Ba2LaAgF8 (I4/mmm)

Ba2LaAgF8 was built from Ca2LaAgF8 (I4/mmm; itself a constructed crystal) by replacing Ca by Ba.

Structure relaxed by r2SCAN in our DFT code. Also run on that structure: the hybrid HSE06 (VASP). Relaxed separately: PBEsol (our DFT code) and the machine-learned potential PET-MAD-S 1.6.

Computing times, on virtual CPUs of a shared AMD EPYC server
Method | k-points | One run
r2SCAN (our DFT code) | 6×6×6 | 42 s on 1 CPU
PBEsol (our DFT code) | 6×6×6 | 37 s on 1 CPU
r2SCAN+D4 (our DFT code) | 6×6×6 | 34 s on 1 CPU
TASK (VASP) | 6×6×6 | not given
HSE06 (VASP) | 3×3×3 | not given
RS-DDH (our DFT code) | 3×3×3 | 55 s on 1 CPU
HSE06+BSE (VASP) | 5×5×5 | not given
PET-MAD-S 1.6 | n/a | under 1 s on 1 CPU
One run is the wall time to compute the 12-atom cell from scratch, at fixed geometry with those k-points, plus any analysis of its bands, orbitals and charges, which differs between methods. One run of RS-DDH (our DFT code) leaves out the run for its permittivity. The time of a method with +BSE in its name includes its semilocal bands and screening, but not the run whose gap it borrows.

Property | r2SCAN | HSE06 | PBEsol | PET-MAD-S 1.6
Band gap (eV) | 4.01 | 5.55 | 3.44 | n/a
Formation energy (eV/atom) | −3.749 | n/a | −3.454 | −3.784
Volume per atom (Å³) | 17.97 | n/a | 17.56 | 17.88
Mean static permittivity | 9.8 | n/a | 11.4 | n/a
Bulk modulus (GPa) | n/a | n/a | 64 | 64
Harmonic-mean electron mass (m_e) | 0.655 | n/a | 0.656 | n/a

In r2SCAN the gap is nearly direct; the valence edge is mainly Ag d; the conduction edge is mainly Ag s and Ba s. TASK in the program VASP disagrees on the harmonic-mean electron mass, giving 0.946 m_e. The hybrid RS-DDH in our DFT code disagrees on the band gap, giving 7.86 eV.

At 0 K, r2SCAN finds no imaginary vibration at the zone centre.

The crystal is tetragonal (I4/mmm). Its primitive cell in extended XYZ format, in Å:
12
Lattice="-3.0072 3.0072 5.9602 3.0072 -3.0072 5.9602 3.0072 3.0072 -5.9602" pbc="T T T"
F 1.414 1.414 4.554
F 1.593 1.593 1.406
F -1.414 1.414 4.554
F 1.414 -1.414 7.366
F 1.593 1.593 -1.406
F 1.414 1.414 7.366
F 1.414 -1.414 4.554
F -1.414 1.414 7.366
Ba 0 3.007 2.98
Ba 3.007 0 2.98
Ag 0 0 0
La 0 0 5.96

Ba has 8 F at 2.65 Å; La has 8 F at 2.44 Å; Ag has 8 F at 2.66 Å.